Relaxed structures from a DFT study of a free-standing (011) film of 8 cation layers cut from polar orthorhombic (Pca21) Hf0.5Zr0.5O2; polar axis c, Hf and Zr in alternate planes, at +1.5% biaxial strain, bare, faces named by its polarization as cut

They can include metastable forms, forms that only their symmetry keeps from distorting, and reference structures, such as a clean host or a free molecule. Many lattices were held, and may come from another functional. Learned potentials proposed many of the starting structures, and made any amorphous part.

A bulk crystal (2 Hf, 8 O and 2 Zr atoms), relaxed in r2SCAN+rVV10 with the lattice of the film's plane held:
12
Lattice="5.3268 0 0 0.0185 7.249 0 -0.0023 3.601 3.5281" pbc="T T T"
Zr 2.5 1.889 0.045
O 1.468 3.773 0.112
O 4.603 6.614 0.15
O 1.949 7.095 0.599
O 3.893 1.673 1.62
Zr 5.175 3.567 1.709
Hf 0.2 7.321 1.816
O 1.223 1.935 1.887
O 3.371 4.783 1.888
O 0.695 5.303 2.375
O 4.123 7.116 3.376
Hf 2.851 8.986 3.459

A film (8 Hf, 32 O and 8 Zr atoms), relaxed in r2SCAN+rVV10:
48
Lattice="5.3268 0 0 0.0185 7.249 0 0 0 26.9" pbc="T T F"
O 2.479 1.51 7.014
O 2.468 5.192 7.025
O 0.029 1.518 7.072
O 0.03 5.183 7.083
Zr 1.341 3.337 7.411
Hf 1.351 6.988 7.434
Hf 3.936 1.527 8.503
Zr 3.936 5.172 8.499
O 2.83 3.332 8.755
O 2.811 6.995 8.813
O 0.034 3.328 8.94
O 0.021 6.994 8.943
O 4.226 1.563 10.634
O 4.263 5.136 10.643
O 1.425 1.553 10.811
O 1.472 5.141 10.779
Hf 0.42 3.36 11.019
Zr 0.453 6.964 11.018
Zr 2.963 1.544 12.238
Hf 2.99 5.146 12.235
O 1.984 6.954 12.449
O 1.929 3.366 12.481
O 4.467 3.366 12.587
O 4.506 6.953 12.593
O 3.435 1.516 14.315
O 3.416 5.178 14.308
O 0.647 1.515 14.421
O 0.612 5.175 14.453
Zr 4.941 3.336 14.666
Hf 4.931 6.983 14.666
Hf 2.156 1.52 15.884
Zr 2.142 5.166 15.883
O 1.153 3.328 16.091
O 1.123 6.988 16.121
O 3.679 3.318 16.269
O 3.661 6.996 16.259
O 2.545 1.553 17.963
O 2.578 5.137 17.958
O 5.077 1.548 18.149
O 5.116 5.136 18.09
Hf 3.972 3.355 18.398
Zr 3.992 6.958 18.404
Zr 1.241 1.544 19.494
Hf 1.251 5.142 19.469
O 2.556 3.365 19.833
O 2.573 6.946 19.822
O 0.105 3.372 19.886
O 0.135 6.938 19.879

A film (8 Hf, 32 O and 8 Zr atoms), relaxed in r2SCAN+rVV10:
48
Lattice="5.3268 0 0 0.0185 7.249 0 0 0 27.2" pbc="T T F"
O 0.363 3.271 7.005
O 0.393 6.958 7.012
O 2.817 3.289 7.062
O 2.834 6.945 7.071
Hf 1.499 1.501 7.413
Zr 1.509 5.098 7.39
Hf 4.234 3.292 8.504
Zr 4.253 6.938 8.494
O 0.021 5.095 8.742
O 0.05 1.508 8.808
O 2.832 1.511 8.919
O 2.811 5.096 8.924
O 3.919 3.332 10.624
O 3.907 6.91 10.635
O 1.373 3.326 10.813
O 1.351 6.891 10.773
Zr 2.344 1.478 10.976
Hf 2.385 5.11 10.978
Hf 5.162 6.92 12.249
Zr 5.154 3.296 12.283
O 0.816 1.467 12.428
O 0.908 5.13 12.526
O 3.682 5.127 12.54
O 3.574 1.495 12.559
O 4.626 3.163 14.307
O 4.598 7.047 14.279
O 2.023 6.929 14.418
O 2.004 3.335 14.492
Zr 2.98 5.132 14.485
Hf 3.035 1.522 14.606
Zr 0.431 6.935 15.938
O 1.388 1.455 16.017
O 4.317 5.086 15.985
Hf 0.479 3.31 16.053
O 4.16 1.549 16.297
O 1.599 5.185 16.262
O 2.146 3.215 17.678
Hf 3.272 5.081 17.861
O 4.821 6.784 17.911
O 4.891 3.608 17.978
O 2.252 6.95 18.131
Zr 3.373 1.512 18.289
Zr 1.006 3.514 19.503
Hf 0.721 7.144 19.48
O 4.773 1.507 19.687
O 2.722 4.565 19.66
O 1.951 1.635 19.825
O 0.322 5.359 20.195
